Relaxed structures: F-43m BAs(111)A on P63/mmc K3P(0001)

12 cells of BAs(111)A on 4 of K3P(0001), with [11-2] along [11-20]; the film is strained by −3.6% and −3.6% in the plane and +0.9% along its normal. The learned potential PET-MAD placed the film on the substrate, for up to three pairs of terminations. DFT then relaxed up to 6 Å on each side of the interface, with the rest of the substrate held and the rest of the film rigid, and the same atoms of each slab alone.

The interface (96 As, 96 B, 60 K and 20 P atoms), relaxed in r2SCAN+rVV10:
272
Lattice="11.2835 0 0 -5.6418 9.7718 0 0 0 60.48" pbc="T T F"
K 0.009 3.259 6.594
K 5.651 3.259 6.594
K -2.812 8.145 6.594
K 2.83 8.145 6.594
K -2.812 4.884 8.337
K 2.83 4.884 8.337
K -5.633 9.77 8.337
K 0.009 9.77 8.337
P 2.817 1.619 8.353
P 8.459 1.619 8.353
P -0.004 6.505 8.353
P 5.638 6.505 8.353
K -0.001 3.256 10.046
K 5.641 3.256 10.046
K -2.822 8.141 10.046
K 2.82 8.141 10.046
K 2.821 1.629 11.676
K 8.463 1.629 11.676
K 0 6.515 11.676
K 5.642 6.515 11.676
K 0 0 13.359
K 5.642 0 13.359
P 0 3.257 13.359
P 5.642 3.257 13.359
K -2.821 4.886 13.359
K 2.821 4.886 13.359
P -2.821 8.143 13.359
P 2.821 8.143 13.359
K 2.821 1.629 15.042
K 8.463 1.629 15.042
K 0 6.515 15.042
K 5.642 6.515 15.042
K 0 3.257 16.659
K 5.642 3.257 16.659
K -2.821 8.143 16.659
K 2.821 8.143 16.659
K 0 0 18.343
K 5.642 0 18.343
P 2.821 1.629 18.343
P 8.463 1.629 18.343
K -2.821 4.886 18.343
K 2.821 4.886 18.343
P 0 6.515 18.343
P 5.642 6.515 18.343
K 0 3.257 20.026
K 5.642 3.257 20.026
K -2.821 8.143 20.026
K 2.821 8.143 20.026
K 2.821 1.629 21.643
K 8.463 1.629 21.643
K 0 6.515 21.643
K 5.642 6.515 21.643
K 0 0 23.326
K 5.642 0 23.326
P 0 3.257 23.326
P 5.642 3.257 23.326
K -2.821 4.886 23.326
K 2.821 4.886 23.326
P -2.821 8.143 23.326
P 2.821 8.143 23.326
K 2.821 1.629 25.009
K 8.463 1.629 25.009
K 0 6.515 25.009
K 5.642 6.515 25.009
K 2.833 8.145 26.738
K -0.139 3.343 26.778
K 5.789 3.344 26.779
K -2.816 7.982 26.779
P 2.842 1.635 28.234
P 8.467 1.676 28.201
P -0.029 6.487 28.185
P 5.667 6.52 28.178
K 11.277 0.006 28.425
K 2.83 4.917 28.424
K 0.049 9.75 28.423
K -2.828 4.903 29.24
K 5.267 3.016 30.418
K 0.399 3.064 30.424
K -2.778 8.621 30.424
K 2.895 8.139 30.473
As 0.015 0.016 31.806
As 2.886 4.917 31.805
As 0.062 9.743 31.805
B 1.692 0.044 33.31
B 4.835 1.412 33.308
B -0.79 1.46 33.304
B 2.077 3.45 33.309
B 4.545 4.891 33.302
B 2.081 6.345 33.319
B -0.791 8.326 33.303
B 4.825 8.371 33.319
B 1.699 9.732 33.319
B 7.558 3.24 33.439
B -0.866 4.893 33.435
B -3.728 6.543 33.438
As 2.868 1.635 33.819
As 8.506 1.562 33.833
As 0.112 6.554 33.833
As 5.628 6.561 33.832
As 0.111 3.234 33.862
As 5.631 3.223 33.859
As -2.773 4.892 33.87
As 2.868 8.149 33.866
As -2.779 8.22 33.86
As 0.039 0.021 34.429
As 2.885 4.892 34.429
As 0.039 9.764 34.429
B 2.869 1.636 36.011
B 8.511 1.613 36.027
B 0.065 3.252 36.044
B 5.67 3.255 36.043
B 0.066 6.533 36.027
B 5.67 6.531 36.027
B 2.868 8.15 36.033
B -2.772 8.171 36.043
B -2.773 4.892 36.089
B 0.047 0.009 36.362
B 5.687 0.005 36.362
B 2.871 4.892 36.362
As 3.77 0.018 36.847
As 9.413 0.001 36.849
As 1.016 1.663 36.847
As 6.651 1.669 36.835
As -1.827 3.247 36.751
As 3.819 3.225 36.847
As 0.948 4.894 36.836
As 6.613 4.895 36.75
As -1.822 6.535 36.75
As 3.823 6.556 36.849
As -4.636 8.114 36.835
As 1.011 8.12 36.849
B 3.809 0.006 38.893
B 9.45 0.006 38.893
B 0.988 1.635 38.893
B 6.63 1.635 38.893
B -1.833 3.264 38.893
B 3.809 3.264 38.893
B 0.988 4.892 38.893
B 6.63 4.892 38.893
B -1.833 6.521 38.893
B 3.809 6.521 38.893
B -4.654 8.15 38.893
B 0.988 8.15 38.893
As 1.928 0.006 39.615
As 7.57 0.006 39.615
As -0.893 1.635 39.615
As 4.749 1.635 39.615
As 1.928 3.264 39.615
As 7.57 3.264 39.615
As -0.893 4.892 39.615
As 4.749 4.892 39.615
As -3.714 6.521 39.615
As 1.928 6.521 39.615
As -0.893 8.15 39.615
As 4.749 8.15 39.615
B 1.928 0.006 41.677
B 7.57 0.006 41.677
B -0.893 1.635 41.677
B 4.749 1.635 41.677
B 1.928 3.264 41.677
B 7.57 3.264 41.677
B -0.893 4.892 41.677
B 4.749 4.892 41.677
B -3.714 6.521 41.677
B 1.928 6.521 41.677
B -0.893 8.15 41.677
B 4.749 8.15 41.677
As 0.048 0.006 42.4
As 5.689 0.006 42.4
As 2.868 1.635 42.4
As 8.51 1.635 42.4
As 0.047 3.264 42.4
As 5.689 3.264 42.4
As -2.773 4.892 42.4
As 2.868 4.892 42.4
As 0.047 6.521 42.4
As 5.689 6.521 42.4
As -2.773 8.15 42.4
As 2.868 8.15 42.4
B 0.048 0.006 44.462
B 5.689 0.006 44.462
B 2.868 1.635 44.462
B 8.51 1.635 44.462
B 0.048 3.264 44.462
B 5.689 3.264 44.462
B -2.773 4.892 44.462
B 2.868 4.892 44.462
B 0.048 6.521 44.462
B 5.689 6.521 44.462
B -2.773 8.15 44.462
B 2.868 8.15 44.462
As 3.809 0.006 45.184
As 9.45 0.006 45.184
As 0.988 1.635 45.184
As 6.629 1.635 45.184
As -1.833 3.264 45.184
As 3.809 3.264 45.184
As 0.988 4.892 45.184
As 6.629 4.892 45.184
As -1.833 6.521 45.184
As 3.809 6.521 45.184
As -4.654 8.15 45.184
As 0.988 8.15 45.184
B 3.809 0.006 47.246
B 9.45 0.006 47.246
B 0.988 1.635 47.246
B 6.63 1.635 47.246
B -1.833 3.264 47.246
B 3.809 3.264 47.246
B 0.988 4.892 47.246
B 6.63 4.892 47.246
B -1.833 6.521 47.246
B 3.809 6.521 47.246
B -4.654 8.15 47.246
B 0.988 8.15 47.246
As 1.928 0.006 47.968
As 7.57 0.006 47.968
As -0.893 1.635 47.968
As 4.749 1.635 47.968
As 1.928 3.264 47.968
As 7.57 3.264 47.968
As -0.893 4.892 47.968
As 4.749 4.892 47.968
As -3.714 6.521 47.968
As 1.928 6.521 47.968
As -0.893 8.15 47.968
As 4.749 8.15 47.968
B -0.892 1.632 49.917
B 4.75 4.889 49.917
B -0.892 8.146 49.917
B 1.931 0.009 50.07
B 4.742 1.632 50.07
B 1.932 3.256 50.07
B 7.572 3.266 50.07
B -0.9 4.889 50.07
B -3.71 6.513 50.07
B 1.931 6.524 50.07
B 4.742 8.147 50.07
B 1.932 9.77 50.07
As 0.028 0.038 50.764
As 2.868 1.633 50.808
As 8.551 1.634 50.763
As 0.027 3.228 50.764
As 5.67 3.296 50.764
As -2.774 4.89 50.808
As 2.909 4.892 50.763
As 5.669 6.486 50.764
As 0.028 6.553 50.764
As -2.733 8.149 50.763
As 2.867 8.147 50.808
As 0.027 9.743 50.764
B -0.369 0.73 52.648
B 5.272 3.988 52.648
B -0.369 7.245 52.648
B 9.35 1.632 52.651
B -0.367 2.539 52.651
B 3.708 4.89 52.651
B 5.274 5.797 52.651
B -1.934 8.147 52.651
B -0.367 9.054 52.651
B 2.868 1.631 52.846
B -2.774 4.888 52.846
B 2.868 8.146 52.846
As 3.788 0.042 53.88
As 1.03 1.635 53.881
As 3.79 3.222 53.878
As -1.854 3.299 53.88
As 6.672 4.892 53.881
As -1.852 6.479 53.878
As 3.788 6.557 53.88
As 1.03 8.149 53.881
As 3.79 9.737 53.878

The strained slab of F-43m BAs(111)A alone (96 As and 96 B atoms), relaxed in r2SCAN+rVV10:
192
Lattice="11.2835 0 0 -5.6418 9.7718 0 0 0 35.84" pbc="T T F"
As 0.032 0.029 6.863
As 2.898 4.889 6.863
As 0.031 9.748 6.861
B 1.682 0.055 8.367
B -0.785 1.446 8.373
B 4.828 1.393 8.365
B 2.096 3.448 8.365
B 4.534 4.89 8.373
B 2.096 6.331 8.367
B -0.785 8.333 8.371
B 4.827 8.386 8.365
B 1.681 9.724 8.365
B 7.55 3.227 8.722
B -0.854 4.889 8.722
B -3.733 6.552 8.722
As 8.512 1.527 8.907
As 2.869 1.632 8.889
As 0.137 3.206 8.909
As 5.597 3.211 8.907
As 0.136 6.572 8.907
As 5.598 6.568 8.908
As 2.868 8.147 8.889
As -2.771 8.25 8.907
As -2.774 4.889 9.12
As 0.042 0.012 9.497
As 2.878 4.889 9.497
As 0.042 9.766 9.497
B 2.867 1.631 11.078
B 8.505 1.617 11.121
B 5.678 3.249 11.121
B 0.06 3.256 11.122
B 0.06 6.521 11.122
B 5.679 6.526 11.122
B 2.867 8.145 11.078
B -2.778 8.159 11.122
B -2.774 4.889 11.263
B 0.044 0.007 11.442
B 2.873 4.888 11.442
B 0.044 9.769 11.441
As 3.769 0.014 11.921
As 1.017 1.659 11.92
As 6.645 1.66 11.918
As -1.821 3.235 11.862
As 3.817 3.22 11.92
As 0.953 4.888 11.918
As 6.601 4.887 11.862
As -1.82 6.541 11.863
As 3.817 6.557 11.92
As -4.638 8.116 11.918
As 1.017 8.118 11.921
As 3.769 9.762 11.92
B 3.807 0.001 13.976
B 9.449 0.001 13.976
B 0.986 1.629 13.976
B 6.628 1.629 13.976
B -1.835 3.258 13.976
B 3.807 3.258 13.976
B 0.986 4.887 13.976
B 6.628 4.887 13.976
B -1.835 6.515 13.976
B 3.807 6.515 13.976
B -4.656 8.144 13.976
B 0.986 8.144 13.976
As 1.926 0.001 14.698
As 7.568 0.001 14.698
As -0.894 1.629 14.698
As 4.747 1.629 14.698
As 1.926 3.258 14.698
As 7.568 3.258 14.698
As -0.895 4.887 14.698
As 4.747 4.887 14.698
As -3.715 6.516 14.698
As 1.926 6.516 14.698
As -0.895 8.144 14.698
As 4.747 8.144 14.698
B 1.927 0.001 16.76
B 7.568 0.001 16.76
B -0.894 1.629 16.76
B 4.747 1.629 16.76
B 1.926 3.258 16.76
B 7.568 3.258 16.76
B -0.894 4.887 16.76
B 4.747 4.887 16.76
B -3.715 6.515 16.76
B 1.927 6.515 16.76
B -0.894 8.144 16.76
B 4.747 8.144 16.76
As 0.046 0.001 17.482
As 5.688 0.001 17.482
As 2.867 1.629 17.482
As 8.508 1.629 17.482
As 0.046 3.258 17.482
As 5.687 3.258 17.482
As -2.775 4.887 17.482
As 2.867 4.887 17.482
As 0.046 6.516 17.482
As 5.687 6.516 17.482
As -2.775 8.144 17.482
As 2.867 8.144 17.482
B 0.046 0.001 19.544
B 5.688 0.001 19.544
B 2.867 1.629 19.544
B 8.508 1.629 19.544
B 0.046 3.258 19.544
B 5.688 3.258 19.544
B -2.775 4.887 19.544
B 2.867 4.887 19.544
B 0.046 6.515 19.544
B 5.688 6.515 19.544
B -2.775 8.144 19.544
B 2.867 8.144 19.544
As 3.807 0.001 20.266
As 9.449 0.001 20.266
As 0.986 1.629 20.266
As 6.628 1.629 20.266
As -1.835 3.258 20.266
As 3.807 3.258 20.266
As 0.986 4.887 20.266
As 6.628 4.887 20.266
As -1.835 6.516 20.266
As 3.807 6.516 20.266
As -4.656 8.144 20.266
As 0.986 8.144 20.266
B 3.807 0.001 22.328
B 9.449 0.001 22.328
B 0.986 1.629 22.328
B 6.628 1.629 22.328
B -1.835 3.258 22.328
B 3.807 3.258 22.328
B 0.986 4.887 22.328
B 6.628 4.887 22.328
B -1.835 6.515 22.328
B 3.807 6.515 22.328
B -4.656 8.144 22.328
B 0.986 8.144 22.328
As 1.926 0.001 23.05
As 7.568 0.001 23.05
As -0.894 1.629 23.05
As 4.747 1.629 23.05
As 1.926 3.258 23.05
As 7.568 3.258 23.05
As -0.895 4.887 23.05
As 4.747 4.887 23.05
As -3.715 6.516 23.05
As 1.926 6.516 23.05
As -0.895 8.144 23.05
As 4.747 8.144 23.05
B -0.893 1.626 25
B 4.748 4.883 25
B -0.893 8.141 25
B 1.929 0.004 25.152
B 4.74 1.627 25.152
B 1.93 3.25 25.153
B 7.571 3.261 25.152
B -0.902 4.884 25.152
B -3.712 6.507 25.153
B 1.929 6.518 25.152
B 4.74 8.141 25.152
B 1.93 9.765 25.153
As 0.026 0.033 25.847
As 8.549 1.629 25.846
As 0.026 3.223 25.846
As 5.668 3.29 25.847
As 2.907 4.886 25.846
As 0.026 6.547 25.847
As 5.668 6.48 25.846
As -2.735 8.143 25.846
As 0.026 9.737 25.846
As 2.866 1.627 25.891
As -2.776 4.884 25.891
As 2.866 8.142 25.891
B -0.371 0.725 27.731
B 9.348 1.627 27.733
B -0.369 2.534 27.733
B 5.271 3.982 27.731
B 3.706 4.884 27.733
B 5.273 5.791 27.733
B -0.371 7.239 27.731
B -1.936 8.141 27.733
B -0.369 9.048 27.733
B 2.866 1.625 27.929
B -2.776 4.883 27.929
B 2.866 8.14 27.929
As 3.786 0.037 28.963
As 1.028 1.629 28.964
As 3.788 3.217 28.96
As -1.855 3.294 28.963
As 6.67 4.886 28.964
As -1.854 6.474 28.96
As 3.786 6.551 28.963
As 1.028 8.144 28.964
As 3.788 9.731 28.96

The interface (96 As, 96 B, 60 K and 20 P atoms), relaxed in r2SCAN+rVV10:
272
Lattice="11.2835 0 0 -5.6418 9.7718 0 0 0 60.48" pbc="T T F"
K 0.009 3.259 6.965
K 5.651 3.259 6.965
K -2.812 8.145 6.965
K 2.83 8.145 6.965
P 2.817 1.619 8.724
P 8.459 1.619 8.724
K -2.812 4.884 8.708
K 2.83 4.884 8.708
P -0.004 6.505 8.724
P 5.638 6.505 8.724
K -5.633 9.77 8.708
K 0.009 9.77 8.708
K -0.001 3.256 10.417
K 5.641 3.256 10.417
K -2.822 8.141 10.417
K 2.82 8.141 10.417
K 2.821 1.629 12.047
K 8.463 1.629 12.047
K 0 6.515 12.047
K 5.642 6.515 12.047
K 0 0 13.73
K 5.642 0 13.73
P 0 3.257 13.73
P 5.642 3.257 13.73
K -2.821 4.886 13.73
K 2.821 4.886 13.73
P -2.821 8.143 13.73
P 2.821 8.143 13.73
K 2.821 1.629 15.414
K 8.463 1.629 15.414
K 0 6.515 15.414
K 5.642 6.515 15.414
K 0 3.257 17.03
K 5.642 3.257 17.03
K -2.821 8.143 17.03
K 2.821 8.143 17.03
K 0 0 18.714
K 5.642 0 18.714
P 2.821 1.629 18.714
P 8.463 1.629 18.714
K -2.821 4.886 18.714
K 2.821 4.886 18.714
P 0 6.515 18.714
P 5.642 6.515 18.714
K 0 3.257 20.397
K 5.642 3.257 20.397
K -2.821 8.143 20.397
K 2.821 8.143 20.397
K 2.821 1.629 22.014
K 8.463 1.629 22.014
K 0 6.515 22.014
K 5.642 6.515 22.014
K 0 0 23.697
K 5.642 0 23.697
P 0 3.257 23.697
P 5.642 3.257 23.697
K -2.821 4.886 23.697
K 2.821 4.886 23.697
P -2.821 8.143 23.697
P 2.821 8.143 23.697
K 2.821 1.629 25.381
K 8.463 1.629 25.381
K 0 6.515 25.381
K 5.642 6.515 25.381
K 0.029 3.228 27.021
K 5.642 3.29 27.001
K -2.864 8.134 27.02
K 2.883 8.132 27.011
P 2.867 1.585 28.638
P 8.531 1.639 28.639
P 5.638 6.485 28.632
P 0.031 6.501 28.713
K 0.154 9.767 29.045
K -2.843 4.981 29.189
K 2.804 4.767 29.25
K -5.588 9.732 29.293
K -0.231 3.237 30.335
K 5.727 3.204 30.321
K 2.952 7.914 30.332
K -2.528 8.373 30.355
B 1.049 1.519 32.883
B 6.673 1.608 32.911
B 3.934 3.19 32.92
B 6.675 4.773 32.914
B 1.039 4.863 32.906
B -1.712 6.444 32.896
B 1.029 8.041 32.906
B -4.617 8.113 32.9
B 3.929 9.716 32.905
As 4.734 1.417 33.078
As 7.797 3.185 33.118
As -0.888 4.707 33.139
As 4.743 4.954 33.117
As 4.746 7.953 33.117
As -0.882 1.674 33.155
As 2.123 6.447 33.153
As -0.885 8.182 33.175
As -3.521 9.702 33.17
As 2.006 3.19 33.298
As -3.647 6.444 33.286
As 1.998 9.714 33.301
B 4.819 1.549 35.248
B -0.823 1.583 35.28
B 7.663 3.195 35.264
B -0.825 4.805 35.273
B 4.811 4.834 35.264
B 2.024 6.451 35.28
B -0.832 8.096 35.289
B 4.81 8.069 35.264
B -3.62 9.701 35.287
B 1.999 3.191 35.392
B -3.637 6.452 35.388
B 2.002 9.704 35.394
As 2.954 1.553 36.014
As 8.591 1.575 36.017
As 0.109 3.195 36.023
As 5.764 3.192 35.953
As -2.692 4.81 36.015
As 2.949 4.831 36.018
As 0.123 6.45 35.968
As 5.749 6.451 36.01
As -2.694 8.087 36.028
As 2.951 8.068 36.022
As -5.521 9.707 35.966
As 0.107 9.711 36.018
B 2.942 1.564 38.072
B 8.584 1.564 38.072
B 0.121 3.193 38.072
B 5.763 3.193 38.072
B -2.699 4.821 38.072
B 2.942 4.821 38.072
B 0.121 6.45 38.072
B 5.763 6.45 38.072
B -2.699 8.079 38.072
B 2.942 8.079 38.072
B -5.52 9.707 38.072
B 0.121 9.707 38.072
As 1.062 1.564 38.794
As 6.704 1.564 38.794
As -1.759 3.193 38.794
As 3.883 3.193 38.794
As 1.062 4.822 38.794
As 6.704 4.822 38.794
As -1.759 6.45 38.794
As 3.883 6.45 38.794
As -4.58 8.079 38.794
As 1.062 8.079 38.794
As -1.759 9.707 38.794
As 3.883 9.707 38.794
B 1.062 1.564 40.856
B 6.704 1.564 40.856
B -1.759 3.193 40.856
B 3.883 3.193 40.856
B 1.062 4.821 40.856
B 6.704 4.821 40.856
B -1.759 6.45 40.856
B 3.883 6.45 40.856
B -4.58 8.079 40.856
B 1.062 8.079 40.856
B -1.759 9.707 40.856
B 3.883 9.707 40.856
As -0.819 1.564 41.578
As 4.823 1.564 41.578
As 2.002 3.193 41.578
As 7.644 3.193 41.578
As -0.819 4.822 41.578
As 4.823 4.822 41.578
As -3.64 6.45 41.578
As 2.002 6.45 41.578
As -0.819 8.079 41.578
As 4.823 8.079 41.578
As -3.64 9.707 41.578
As 2.002 9.707 41.578
B -0.819 1.564 43.64
B 4.823 1.564 43.64
B 2.002 3.193 43.64
B 7.644 3.193 43.64
B -0.819 4.821 43.64
B 4.823 4.821 43.64
B -3.64 6.45 43.64
B 2.002 6.45 43.64
B -0.819 8.079 43.64
B 4.823 8.079 43.64
B -3.64 9.707 43.64
B 2.002 9.707 43.64
As 2.942 1.564 44.363
As 8.584 1.564 44.363
As 0.121 3.193 44.363
As 5.763 3.193 44.363
As -2.699 4.822 44.363
As 2.942 4.822 44.363
As 0.121 6.45 44.363
As 5.763 6.45 44.363
As -2.699 8.079 44.363
As 2.942 8.079 44.363
As -5.52 9.707 44.363
As 0.121 9.707 44.363
B 2.942 1.564 46.425
B 8.584 1.564 46.425
B 0.121 3.193 46.425
B 5.763 3.193 46.425
B -2.699 4.821 46.425
B 2.942 4.821 46.425
B 0.121 6.45 46.425
B 5.763 6.45 46.425
B -2.699 8.079 46.425
B 2.942 8.079 46.425
B -5.52 9.707 46.425
B 0.121 9.707 46.425
As 1.062 1.564 47.147
As 6.704 1.564 47.147
As -1.759 3.193 47.147
As 3.883 3.193 47.147
As 1.062 4.822 47.147
As 6.704 4.822 47.147
As -1.759 6.45 47.147
As 3.883 6.45 47.147
As -4.58 8.079 47.147
As 1.062 8.079 47.147
As -1.759 9.707 47.147
As 3.883 9.707 47.147
B 6.69 1.536 49.192
B 1.048 1.584 49.193
B -1.731 3.19 49.193
B 3.882 3.189 49.246
B 1.048 4.794 49.192
B 6.69 4.841 49.193
B -1.759 6.446 49.246
B 3.91 6.447 49.193
B -4.594 8.051 49.192
B 1.048 8.099 49.193
B -1.731 9.704 49.193
B 3.882 9.704 49.246
As 7.644 3.19 49.781
As 2.003 6.447 49.781
As -3.639 9.704 49.781
As -0.813 1.571 49.973
As 4.829 1.553 49.974
As 1.991 3.19 49.974
As -0.813 4.81 49.974
As 4.828 4.829 49.973
As -3.651 6.447 49.974
As -0.813 8.086 49.973
As 4.829 8.067 49.974
As 1.991 9.704 49.974
B 7.647 3.191 51.722
B 2.005 6.448 51.722
B -3.637 9.705 51.722
B 4.872 1.48 52.093
B -0.773 1.64 52.092
B 1.908 3.189 52.092
B -0.77 4.737 52.093
B 4.868 4.897 52.092
B 7.55 6.447 52.092
B 4.872 7.995 52.093
B -0.773 8.155 52.092
B 1.908 9.704 52.092
As 2.934 1.544 52.725
As 8.574 1.578 52.727
As 5.783 3.191 52.728
As -2.708 4.802 52.725
As 2.932 4.835 52.727
As 0.141 6.448 52.728
As -2.71 8.093 52.727
As 2.934 8.059 52.725
As -5.501 9.705 52.728
As 0.122 3.189 53.043
As 5.764 6.446 53.043
As 0.122 9.703 53.043
B 7.643 3.191 53.494
B 2.001 6.448 53.494
B -3.641 9.706 53.494

The strained slab of F-43m BAs(111)A alone (96 As and 96 B atoms), relaxed in r2SCAN+rVV10:
192
Lattice="11.2835 0 0 -5.6418 9.7718 0 0 0 33.6" pbc="T T F"
B 1.027 1.49 6.578
B 6.668 1.615 6.574
B 3.957 3.181 6.575
B 6.669 4.747 6.578
B 1.026 4.873 6.574
B -1.684 6.439 6.575
B 1.027 8.005 6.578
B -4.615 8.13 6.574
B 3.958 9.695 6.575
As 4.741 1.407 6.676
As -0.898 1.694 6.699
As 7.808 3.181 6.7
As -0.901 4.665 6.676
As 4.743 4.951 6.699
As 2.166 6.439 6.7
As 4.741 7.922 6.676
As -0.899 8.209 6.699
As -3.475 9.696 6.699
As 2.004 3.182 6.876
As -3.637 6.439 6.876
As 2.005 9.697 6.876
B 4.82 1.543 8.836
B -0.824 1.569 8.846
B 7.665 3.183 8.846
B -0.822 4.801 8.836
B 4.818 4.827 8.846
B 2.023 6.441 8.846
B -0.824 8.084 8.846
B 4.82 8.058 8.836
B -3.619 9.698 8.846
B 2.006 3.183 8.974
B -3.636 6.441 8.974
B 2.006 9.698 8.974
As 5.767 3.184 9.543
As 0.126 6.441 9.543
As -5.516 9.699 9.543
As 2.956 1.541 9.59
As 8.596 1.569 9.592
As 0.108 3.185 9.59
As -2.685 4.798 9.59
As 2.954 4.826 9.592
As 5.75 6.442 9.59
As -2.687 8.084 9.592
As 2.957 8.055 9.59
As 0.108 9.7 9.59
B 2.946 1.555 11.644
B 8.588 1.555 11.644
B 0.125 3.184 11.644
B 5.767 3.184 11.644
B -2.695 4.812 11.644
B 2.946 4.812 11.644
B 0.125 6.441 11.644
B 5.767 6.441 11.644
B -2.695 8.069 11.644
B 2.946 8.069 11.644
B -5.516 9.698 11.644
B 0.125 9.698 11.644
As 1.066 1.555 12.367
As 6.707 1.555 12.367
As -1.755 3.184 12.367
As 3.887 3.184 12.367
As 1.066 4.812 12.367
As 6.707 4.812 12.367
As -1.755 6.441 12.367
As 3.887 6.441 12.367
As -4.576 8.07 12.367
As 1.066 8.07 12.367
As -1.755 9.698 12.367
As 3.887 9.698 12.367
B 1.066 1.555 14.428
B 6.708 1.555 14.428
B -1.755 3.184 14.428
B 3.887 3.184 14.428
B 1.066 4.812 14.428
B 6.708 4.812 14.428
B -1.755 6.441 14.428
B 3.887 6.441 14.428
B -4.576 8.069 14.428
B 1.066 8.069 14.428
B -1.755 9.698 14.428
B 3.887 9.698 14.428
As -0.815 1.555 15.151
As 4.827 1.555 15.151
As 2.006 3.184 15.151
As 7.648 3.184 15.151
As -0.815 4.812 15.151
As 4.827 4.812 15.151
As -3.636 6.441 15.151
As 2.006 6.441 15.151
As -0.815 8.07 15.151
As 4.827 8.07 15.151
As -3.636 9.698 15.151
As 2.006 9.698 15.151
B -0.815 1.555 17.213
B 4.827 1.555 17.213
B 2.006 3.184 17.213
B 7.648 3.184 17.213
B -0.815 4.812 17.213
B 4.827 4.812 17.213
B -3.636 6.441 17.213
B 2.006 6.441 17.213
B -0.815 8.069 17.213
B 4.827 8.069 17.213
B -3.636 9.698 17.213
B 2.006 9.698 17.213
As 2.946 1.555 17.935
As 8.588 1.555 17.935
As 0.125 3.184 17.935
As 5.767 3.184 17.935
As -2.695 4.812 17.935
As 2.946 4.812 17.935
As 0.125 6.441 17.935
As 5.767 6.441 17.935
As -2.695 8.07 17.935
As 2.946 8.07 17.935
As -5.516 9.698 17.935
As 0.125 9.698 17.935
B 2.946 1.555 19.997
B 8.588 1.555 19.997
B 0.125 3.184 19.997
B 5.767 3.184 19.997
B -2.695 4.812 19.997
B 2.946 4.812 19.997
B 0.125 6.441 19.997
B 5.767 6.441 19.997
B -2.695 8.069 19.997
B 2.946 8.069 19.997
B -5.516 9.698 19.997
B 0.125 9.698 19.997
As 1.066 1.555 20.719
As 6.707 1.555 20.719
As -1.755 3.184 20.719
As 3.887 3.184 20.719
As 1.066 4.812 20.719
As 6.707 4.812 20.719
As -1.755 6.441 20.719
As 3.887 6.441 20.719
As -4.576 8.07 20.719
As 1.066 8.07 20.719
As -1.755 9.698 20.719
As 3.887 9.698 20.719
B 6.694 1.527 22.765
B 1.052 1.575 22.765
B -1.727 3.181 22.765
B 3.886 3.18 22.818
B 1.052 4.785 22.765
B 6.694 4.832 22.765
B -1.755 6.437 22.818
B 3.914 6.438 22.765
B -4.59 8.042 22.765
B 1.052 8.089 22.765
B -1.727 9.695 22.765
B 3.886 9.694 22.818
As 7.648 3.18 23.353
As 2.007 6.438 23.353
As -3.635 9.695 23.353
As 4.833 1.543 23.547
As -0.809 1.562 23.546
As 1.995 3.181 23.546
As -0.809 4.801 23.547
As 4.832 4.819 23.546
As -3.647 6.438 23.546
As -0.809 8.077 23.546
As 4.833 8.058 23.547
As 1.995 9.695 23.546
B 7.651 3.181 25.295
B 2.009 6.439 25.295
B -3.633 9.696 25.295
B 4.876 1.471 25.665
B -0.769 1.631 25.664
B 1.912 3.18 25.664
B -0.766 4.728 25.665
B 4.872 4.888 25.664
B 7.554 6.437 25.664
B 4.876 7.986 25.665
B -0.769 8.146 25.664
B 1.912 9.695 25.664
As 2.938 1.535 26.297
As 8.578 1.569 26.299
As 5.787 3.181 26.301
As -2.704 4.792 26.297
As 2.936 4.826 26.299
As 0.145 6.439 26.301
As 2.938 8.05 26.297
As -2.706 8.084 26.299
As -5.497 9.696 26.301
As 0.126 3.18 26.616
As 5.768 6.437 26.616
As 0.126 9.694 26.616
B 7.647 3.182 27.067
B 2.005 6.439 27.067
B -3.637 9.696 27.067
